Relaxed surfaces of La2MoO5 (P4/m)

Miller indices refer to the conventional cell with roughly a = 12.6 Å, c = 6.0 Å. A slab's termination, or an adsorbate's site, needn't be the most stable one. Unless it was free, the lattice is the bulk crystal's, which may come from another functional.

A (201) slab with NH3 added as an adsorbate (H3La32Mo16NO80, net moment 2 μB), relaxed in r2SCAN+U with the first 38 atoms held:
132
Lattice="12.62 0 0 0 17.6455 0 0 0 24.5998" pbc="T T F"
O 0.244 4.352 6.427
O 5.031 12.418 6.788
La 11.456 6.385 7.049
O 12.125 8.504 6.993
O 5.797 17.094 7.021
O 4.803 3.488 7.136
O 11.031 12.186 7.082
La 4.89 15.027 7.091
O 1.747 2.103 7.203
La 3.794 0.87 7.604
Mo 0.282 3.097 7.723
La 10.199 9.788 7.682
O 3.168 7.441 7.838
O 8.207 11.486 7.762
Mo 6.348 11.761 7.787
O 3.189 16.379 7.755
O 8.042 2.604 7.856
La 2.953 5.264 7.898
O 9.668 7.51 7.894
O 1.769 11.364 7.9
O 6.924 14.004 7.925
O 9.421 16.171 7.866
Mo 6.318 3.131 8.085
O 5.917 9.959 8.053
Mo 0.024 12.061 8.055
La 9.341 13.8 8.052
La 7.651 17.537 8.373
La 1.325 8.889 8.533
O 11.882 1.833 8.635
O 11.261 4.639 8.673
O 0.632 6.401 8.691
O 0.503 15.319 8.88
O 6.756 6.56 9.012
O 12.035 10.476 9.023
O 5.752 1.584 9.056
O 1.286 3.909 9.171
La 4.933 8.207 9.208
La 11.191 16.857 9.268
O 4.498 14.367 9.332
O 4.354 5.47 9.643
La 3.346 12.098 9.638
O 5.899 12.099 9.643
Mo 0.009 13.72 9.697
O 10.74 14.455 9.71
O 3.107 0.883 9.849
La 9.802 3.036 9.798
Mo 6.314 4.913 9.815
O 3.207 9.72 9.934
Mo 6.421 14.179 9.948
O 9.343 0.746 10.005
La 8.865 7.216 10.034
O 9.546 9.629 9.996
La 2.635 15.996 10.047
Mo 12.571 5.33 10.124
O 6.793 16.085 10.103
O 8.191 13.364 10.312
O 8.183 4.778 10.445
O 1.881 13.646 10.498
La 1.235 1.975 10.81
O 11.234 6.629 10.782
La 7.807 10.981 10.81
O 0.531 17.39 10.761
O 6.887 8.597 10.904
O 0.69 8.762 10.952
O 12.034 3.844 11.101
La 4.847 1.569 11.3
O 1.428 5.889 11.331
La 11.427 10.517 11.292
O 12.083 12.763 11.344
O 5.732 3.884 11.382
O 10.74 16.509 11.607
O 4.462 7.791 11.785
O 4.441 16.805 11.812
O 5.839 14.096 11.997
O 9.485 2.797 12.147
O 3.063 2.884 12.127
La 3.734 5.294 12.091
Mo 0.053 7.275 12.073
O 3.266 11.778 12.101
La 9.991 14.165 12.062
Mo 6.209 16.003 12.159
La 2.768 9.492 12.259
O 9.502 11.619 12.283
Mo 6.35 7.615 12.411
O 1.882 15.702 12.392
Mo 12.617 16.436 12.404
O 6.738 0.428 12.504
La 9.285 0.421 12.451
O 8.296 7.102 12.607
La 1.408 13.308 12.836
O 8.134 15.799 12.786
La 7.708 4.233 12.933
O 11.341 8.659 13.013
O 0.585 2.022 13.074
O 6.807 10.847 13.061
O 5.904 6.032 13.168
O 12.119 14.835 13.222
O 11.986 6.002 13.524
O 1.309 7.927 13.487
O 0.689 10.732 13.525
La 11.335 3.581 13.639
La 4.932 12.712 13.718
La 3.277 16.38 14.049
Mo 12.607 0.437 14.055
O 10.858 1.115 14.227
O 6.773 2.521 14.152
O 2.954 5.005 14.244
Mo 6.154 9.55 14.238
O 5.694 16.139 14.187
O 9.477 4.906 14.323
La 9.865 7.053 14.273
O 3.172 14.016 14.259
Mo 6.284 0.728 14.369
O 4.434 1.032 14.399
La 2.434 2.709 14.442
O 4.444 10.053 14.39
O 9.445 13.786 14.375
Mo 12.321 9.469 14.467
La 8.828 11.663 14.532
O 1.603 0.32 15.028
La 7.737 15.137 15.021
La 1.149 6.09 15.083
O 10.849 10.418 15.058
O 6.82 13.058 15.053
O 0.535 3.941 15.196
O 7.561 0.049 15.404
O 7.477 9.445 15.416
O 12.399 8.188 15.749
N 9.529 7.848 16.831
H 8.804 8.559 16.758
H 10.419 8.31 17.003
H 9.313 7.259 17.624

A (201) slab with NH3 added as an adsorbate (H3La32Mo16NO80, net moment 2 μB), relaxed in r2SCAN+U with the first 38 atoms held:
132
Lattice="12.62 0 0 0 17.6455 0 0 0 24.5998" pbc="T T F"
O 0.244 4.352 6.427
O 5.031 12.418 6.788
La 11.456 6.385 7.049
O 12.125 8.504 6.993
O 5.797 17.094 7.021
O 4.803 3.488 7.136
O 11.031 12.186 7.082
La 4.89 15.027 7.091
O 1.747 2.103 7.203
La 3.794 0.87 7.604
Mo 0.282 3.097 7.723
La 10.199 9.788 7.682
O 3.168 7.441 7.838
O 8.207 11.486 7.762
Mo 6.348 11.761 7.787
O 3.189 16.379 7.755
O 8.042 2.604 7.856
La 2.953 5.264 7.898
O 9.668 7.51 7.894
O 1.769 11.364 7.9
O 6.924 14.004 7.925
O 9.421 16.171 7.866
Mo 6.318 3.131 8.085
O 5.917 9.959 8.053
Mo 0.024 12.061 8.055
La 9.341 13.8 8.052
La 7.651 17.537 8.373
La 1.325 8.889 8.533
O 11.882 1.833 8.635
O 11.261 4.639 8.673
O 0.632 6.401 8.691
O 0.503 15.319 8.88
O 6.756 6.56 9.012
O 12.035 10.476 9.023
O 5.752 1.584 9.056
O 1.286 3.909 9.171
La 4.933 8.207 9.208
La 11.191 16.857 9.268
O 4.499 14.368 9.331
O 4.352 5.466 9.645
La 3.355 12.093 9.63
O 5.901 12.1 9.642
Mo 0.005 13.721 9.693
O 10.738 14.461 9.708
O 3.106 0.882 9.849
La 9.8 3.043 9.801
Mo 6.314 4.916 9.82
O 3.208 9.72 9.93
Mo 6.422 14.18 9.949
O 9.342 0.751 10.008
La 8.87 7.226 10.037
O 9.539 9.627 9.994
La 2.634 15.996 10.044
Mo 12.572 5.33 10.125
O 6.791 16.088 10.105
O 8.191 13.368 10.312
O 8.182 4.784 10.455
O 1.886 13.637 10.487
La 1.23 1.973 10.807
O 11.243 6.636 10.77
La 7.812 10.981 10.813
O 0.532 17.385 10.762
O 6.879 8.602 10.898
O 0.698 8.758 10.95
O 12.026 3.841 11.098
La 4.847 1.573 11.298
O 1.414 5.897 11.341
La 11.441 10.51 11.317
O 12.078 12.775 11.34
O 5.733 3.889 11.39
O 10.739 16.51 11.61
O 4.457 7.784 11.779
O 4.436 16.807 11.815
O 5.838 14.093 11.996
O 3.058 2.882 12.125
La 3.725 5.298 12.093
Mo 0.034 7.298 12.086
O 3.284 11.77 12.103
La 9.99 14.163 12.062
O 9.474 2.806 12.158
La 2.756 9.488 12.247
Mo 6.205 16.004 12.162
O 9.498 11.63 12.286
La 9.279 0.422 12.449
Mo 6.347 7.617 12.404
O 1.884 15.691 12.387
Mo 12.616 16.431 12.405
O 6.733 0.428 12.51
O 8.302 7.12 12.609
La 1.411 13.298 12.804
O 8.131 15.802 12.789
La 7.708 4.256 12.948
O 11.305 8.681 13.003
O 0.575 2.022 13.069
O 6.802 10.845 13.07
O 5.902 6.035 13.169
O 12.123 14.833 13.229
O 0.659 10.679 13.381
O 11.96 5.994 13.495
O 1.287 7.94 13.524
La 11.313 3.586 13.633
La 4.941 12.704 13.716
La 3.271 16.37 14.047
Mo 12.602 0.437 14.051
O 10.851 1.11 14.224
O 6.776 2.524 14.159
O 2.929 4.998 14.24
Mo 6.183 9.527 14.246
O 5.685 16.128 14.188
O 9.476 4.965 14.338
La 9.887 7.118 14.272
O 3.157 13.991 14.276
Mo 6.279 0.734 14.373
O 4.429 1.031 14.398
La 2.427 2.704 14.434
O 9.443 13.79 14.378
Mo 12.339 9.491 14.507
O 4.473 10.048 14.479
La 8.838 11.659 14.532
O 1.599 0.316 15.025
O 10.9 10.519 15.044
La 7.732 15.134 15.022
La 1.099 6.067 15.072
O 6.819 13.052 15.067
O 0.507 3.926 15.189
O 7.569 9.325 15.335
O 7.546 0.045 15.415
O 12.121 8.027 15.61
H 2 10.375 16.021
N 0.997 10.417 16.181
H 0.736 11.393 16.273
H 0.789 9.964 17.065

A (201) slab with NH3 added as an adsorbate (H3La32Mo16NO80, net moment 2 μB), relaxed in r2SCAN+U with the first 38 atoms held:
132
Lattice="12.62 0 0 0 17.6455 0 0 0 24.5998" pbc="T T F"
O 0.244 4.352 6.427
O 5.031 12.418 6.788
La 11.456 6.385 7.049
O 12.125 8.504 6.993
O 5.797 17.094 7.021
O 4.803 3.488 7.136
O 11.031 12.186 7.082
La 4.89 15.027 7.091
O 1.747 2.103 7.203
La 3.794 0.87 7.604
Mo 0.282 3.097 7.723
La 10.199 9.788 7.682
O 3.168 7.441 7.838
O 8.207 11.486 7.762
Mo 6.348 11.761 7.787
O 3.189 16.379 7.755
O 8.042 2.604 7.856
La 2.953 5.264 7.898
O 9.668 7.51 7.894
O 1.769 11.364 7.9
O 6.924 14.004 7.925
O 9.421 16.171 7.866
Mo 6.318 3.131 8.085
O 5.917 9.959 8.053
Mo 0.024 12.061 8.055
La 9.341 13.8 8.052
La 7.651 17.537 8.373
La 1.325 8.889 8.533
O 11.882 1.833 8.635
O 11.261 4.639 8.673
O 0.632 6.401 8.691
O 0.503 15.319 8.88
O 6.756 6.56 9.012
O 12.035 10.476 9.023
O 5.752 1.584 9.056
O 1.286 3.909 9.171
La 4.933 8.207 9.208
La 11.191 16.857 9.268
O 4.497 14.365 9.334
O 4.354 5.464 9.641
La 3.349 12.093 9.644
O 5.899 12.098 9.644
Mo 0.011 13.723 9.699
O 10.741 14.457 9.71
La 9.804 3.041 9.803
Mo 6.315 4.912 9.817
O 3.104 0.88 9.851
O 3.206 9.72 9.937
O 9.344 0.751 10.01
La 8.869 7.216 10.029
O 9.544 9.639 9.993
Mo 6.421 14.179 9.95
La 2.637 15.998 10.049
Mo 12.568 5.333 10.124
O 6.792 16.084 10.104
O 8.191 13.365 10.312
O 8.184 4.78 10.446
O 1.885 13.639 10.506
La 1.228 1.976 10.813
O 11.234 6.645 10.752
La 7.807 10.984 10.815
O 0.532 17.386 10.759
O 6.89 8.598 10.89
O 0.688 8.771 10.953
O 12.028 3.85 11.102
La 4.843 1.57 11.3
O 1.41 5.902 11.345
La 11.428 10.53 11.282
O 12.082 12.775 11.35
O 5.737 3.881 11.383
O 10.739 16.514 11.609
O 4.464 7.783 11.773
O 4.441 16.804 11.814
O 5.844 14.095 12.005
O 3.058 2.884 12.123
La 3.725 5.288 12.087
Mo 0.025 7.284 12.079
O 3.284 11.759 12.125
La 9.991 14.172 12.062
O 9.487 2.813 12.162
Mo 6.21 16.005 12.163
La 2.756 9.477 12.257
O 9.496 11.629 12.287
Mo 6.35 7.603 12.384
O 1.882 15.703 12.395
Mo 12.616 16.44 12.405
O 6.738 0.431 12.506
La 9.29 0.432 12.457
O 8.313 7.099 12.596
La 1.411 13.304 12.843
O 8.135 15.807 12.79
La 7.714 4.244 12.939
O 11.304 8.689 12.998
O 0.572 2.044 13.075
O 6.796 10.845 13.077
O 5.91 6.025 13.158
O 12.122 14.841 13.228
O 11.923 6.033 13.507
O 1.275 7.947 13.495
O 0.71 10.72 13.517
La 11.337 3.619 13.661
La 4.945 12.701 13.723
Mo 12.605 0.452 14.05
La 3.278 16.383 14.049
O 10.857 1.123 14.235
O 6.785 2.526 14.157
O 2.953 5.01 14.229
Mo 6.226 9.485 14.23
O 5.694 16.139 14.189
La 9.835 7.105 14.29
O 3.183 14.011 14.257
Mo 6.284 0.737 14.37
O 4.437 1.038 14.395
La 2.421 2.73 14.446
O 9.456 4.968 14.366
O 9.439 13.798 14.372
Mo 12.282 9.493 14.457
O 4.498 9.906 14.508
La 8.834 11.677 14.535
O 1.6 0.329 15.022
O 10.901 10.548 15.046
La 7.733 15.146 15.025
La 1.166 6.137 15.101
O 6.825 13.054 15.07
O 0.53 3.955 15.192
O 7.638 9.235 15.285
O 7.559 0.049 15.406
O 12.203 8.138 15.668
H 3.354 8.461 15.876
N 2.959 7.803 16.549
H 3.752 7.348 16.988
H 2.521 8.372 17.265

A (201) slab with NH3 added as an adsorbate (H3La32Mo16NO80, net moment 2 μB), relaxed in r2SCAN+U with the first 38 atoms held:
132
Lattice="12.62 0 0 0 17.6455 0 0 0 24.5998" pbc="T T F"
O 0.244 4.352 6.427
O 5.031 12.418 6.788
La 11.456 6.385 7.049
O 12.125 8.504 6.993
O 5.797 17.094 7.021
O 4.803 3.488 7.136
O 11.031 12.186 7.082
La 4.89 15.027 7.091
O 1.747 2.103 7.203
La 3.794 0.87 7.604
Mo 0.282 3.097 7.723
La 10.199 9.788 7.682
O 3.168 7.441 7.838
O 8.207 11.486 7.762
Mo 6.348 11.761 7.787
O 3.189 16.379 7.755
O 8.042 2.604 7.856
La 2.953 5.264 7.898
O 9.668 7.51 7.894
O 1.769 11.364 7.9
O 6.924 14.004 7.925
O 9.421 16.171 7.866
Mo 6.318 3.131 8.085
O 5.917 9.959 8.053
Mo 0.024 12.061 8.055
La 9.341 13.8 8.052
La 7.651 17.537 8.373
La 1.325 8.889 8.533
O 11.882 1.833 8.635
O 11.261 4.639 8.673
O 0.632 6.401 8.691
O 0.503 15.319 8.88
O 6.756 6.56 9.012
O 12.035 10.476 9.023
O 5.752 1.584 9.056
O 1.286 3.909 9.171
La 4.933 8.207 9.208
La 11.191 16.857 9.268
O 4.495 14.367 9.334
O 4.353 5.467 9.643
La 3.351 12.091 9.642
O 5.9 12.098 9.643
Mo 0.015 13.731 9.706
O 10.738 14.459 9.703
La 9.802 3.039 9.783
Mo 6.31 4.912 9.813
O 3.109 0.877 9.853
O 3.207 9.721 9.939
Mo 6.415 14.176 9.949
O 9.362 0.728 9.999
La 8.87 7.211 10.029
O 9.558 9.637 9.993
La 2.637 16.007 10.046
Mo 12.571 5.329 10.122
O 6.791 16.08 10.097
O 8.192 13.365 10.314
O 8.184 4.786 10.433
O 1.888 13.633 10.505
O 0.537 17.425 10.749
O 11.236 6.639 10.758
La 7.813 10.969 10.803
La 1.226 1.997 10.855
O 6.892 8.595 10.887
O 0.691 8.772 10.951
O 12.025 3.846 11.097
La 4.845 1.564 11.298
O 1.415 5.895 11.34
La 11.445 10.551 11.283
O 5.741 3.881 11.381
O 12.08 12.844 11.392
O 10.765 16.468 11.636
O 4.465 7.784 11.774
O 4.426 16.778 11.808
O 5.842 14.073 12
La 9.936 14.149 12.037
O 9.465 2.813 12.113
O 3.077 2.879 12.13
La 3.726 5.279 12.102
Mo 0.033 7.283 12.069
O 3.274 11.762 12.12
Mo 6.21 15.983 12.156
La 2.764 9.472 12.264
O 9.511 11.625 12.266
La 9.278 0.436 12.438
Mo 6.35 7.599 12.383
O 1.829 15.66 12.4
Mo 0.008 16.46 12.391
O 6.732 0.406 12.488
O 8.313 7.096 12.594
O 8.131 15.787 12.767
La 7.724 4.248 12.92
La 1.448 13.253 12.851
O 11.31 8.688 12.986
O 0.576 2.048 13.115
O 6.84 10.838 13.062
O 5.909 6.025 13.161
O 11.946 6.023 13.505
O 1.276 7.942 13.496
O 0.712 10.715 13.485
O 12.069 14.854 13.485
La 11.337 3.553 13.637
La 4.962 12.676 13.741
La 3.302 16.373 14.028
Mo 12.574 0.322 14.08
O 10.841 1.162 14.089
O 6.845 2.502 14.137
O 2.918 5.018 14.23
Mo 6.236 9.498 14.221
O 3.186 13.991 14.248
O 5.71 16.106 14.183
O 9.464 4.96 14.347
La 9.846 7.084 14.28
O 9.435 13.78 14.339
Mo 6.315 0.727 14.357
O 4.479 1.029 14.387
La 2.389 2.684 14.442
Mo 12.295 9.48 14.445
H 11.857 15.281 14.412
O 4.541 10.03 14.452
La 8.846 11.656 14.53
O 1.699 0.327 14.904
O 10.924 10.549 15.028
La 7.745 15.129 15.021
La 1.114 6.087 15.081
O 6.839 13.035 15.074
O 0.5 3.958 15.213
O 7.642 9.275 15.29
O 7.604 0.02 15.373
N 11.859 16.518 15.481
O 12.211 8.128 15.657
H 11.008 16.858 15.919
H 12.512 16.348 16.238

A (201) slab with NH3 added as an adsorbate (H3La32Mo16NO80, net moment 2 μB), relaxed in r2SCAN+U with the first 38 atoms held:
132
Lattice="12.62 0 0 0 17.6455 0 0 0 24.5998" pbc="T T F"
O 0.244 4.352 6.427
O 5.031 12.418 6.788
La 11.456 6.385 7.049
O 12.125 8.504 6.993
O 5.797 17.094 7.021
O 4.803 3.488 7.136
O 11.031 12.186 7.082
La 4.89 15.027 7.091
O 1.747 2.103 7.203
La 3.794 0.87 7.604
Mo 0.282 3.097 7.723
La 10.199 9.788 7.682
O 3.168 7.441 7.838
O 8.207 11.486 7.762
Mo 6.348 11.761 7.787
O 3.189 16.379 7.755
O 8.042 2.604 7.856
La 2.953 5.264 7.898
O 9.668 7.51 7.894
O 1.769 11.364 7.9
O 6.924 14.004 7.925
O 9.421 16.171 7.866
Mo 6.318 3.131 8.085
O 5.917 9.959 8.053
Mo 0.024 12.061 8.055
La 9.341 13.8 8.052
La 7.651 17.537 8.373
La 1.325 8.889 8.533
O 11.882 1.833 8.635
O 11.261 4.639 8.673
O 0.632 6.401 8.691
O 0.503 15.319 8.88
O 6.756 6.56 9.012
O 12.035 10.476 9.023
O 5.752 1.584 9.056
O 1.286 3.909 9.171
La 4.933 8.207 9.208
La 11.191 16.857 9.268
O 4.498 14.365 9.334
O 4.352 5.467 9.645
La 3.351 12.091 9.639
O 5.901 12.097 9.643
Mo 0.011 13.722 9.698
O 10.74 14.456 9.71
La 9.8 3.043 9.786
Mo 6.311 4.913 9.815
O 3.101 0.879 9.853
O 3.206 9.718 9.939
O 9.348 0.743 9.999
La 8.868 7.214 10.029
O 9.55 9.636 9.995
Mo 6.418 14.177 9.95
La 2.631 16.002 10.047
Mo 12.571 5.33 10.122
O 6.794 16.082 10.1
O 8.192 13.365 10.313
O 8.183 4.785 10.439
O 1.886 13.637 10.498
La 1.219 1.981 10.843
O 11.236 6.639 10.762
La 7.815 10.984 10.809
O 0.526 17.392 10.778
O 6.891 8.597 10.89
O 0.692 8.768 10.955
O 12.026 3.846 11.098
La 4.841 1.567 11.297
O 1.416 5.895 11.339
La 11.435 10.527 11.286
O 12.085 12.777 11.349
O 5.739 3.88 11.385
O 10.739 16.5 11.617
O 4.465 7.786 11.777
O 4.438 16.794 11.805
O 5.838 14.082 12.002
O 9.473 2.815 12.128
O 3.067 2.883 12.124
La 3.726 5.283 12.098
Mo 0.036 7.28 12.074
O 3.278 11.762 12.112
La 9.981 14.164 12.054
Mo 6.208 15.991 12.154
La 2.762 9.478 12.264
O 9.511 11.64 12.285
La 9.278 0.437 12.435
Mo 6.349 7.603 12.385
O 1.871 15.688 12.394
Mo 12.612 16.425 12.417
O 6.737 0.417 12.496
O 8.314 7.099 12.597
La 1.42 13.29 12.832
O 8.131 15.788 12.781
La 7.719 4.246 12.928
O 11.312 8.679 13
O 0.576 2.039 13.099
O 6.841 10.845 13.061
O 5.91 6.027 13.162
O 12.109 14.824 13.267
O 11.947 6.019 13.511
O 1.283 7.933 13.498
O 0.715 10.709 13.505
La 11.336 3.568 13.633
La 4.937 12.675 13.728
La 3.291 16.38 14.029
Mo 12.574 0.365 14.101
O 10.839 1.159 14.156
O 6.832 2.508 14.154
O 2.917 5.014 14.232
Mo 6.241 9.508 14.22
O 5.695 16.13 14.182
La 9.838 7.091 14.283
O 3.178 14.004 14.259
Mo 6.305 0.729 14.362
O 4.466 1.04 14.382
La 2.393 2.696 14.435
O 9.462 4.963 14.35
O 9.466 13.817 14.403
Mo 12.297 9.48 14.457
O 4.544 10.036 14.453
La 8.853 11.675 14.535
O 1.651 0.332 14.982
O 10.918 10.542 15.041
La 7.713 15.128 15.016
La 1.112 6.09 15.085
O 6.834 13.035 15.057
H 11.631 15.587 15.054
O 0.5 3.953 15.212
O 7.647 9.284 15.29
O 7.588 0.024 15.391
N 11.793 16.466 15.564
O 12.23 8.13 15.674
H 10.927 16.807 15.968
H 12.447 16.296 16.319
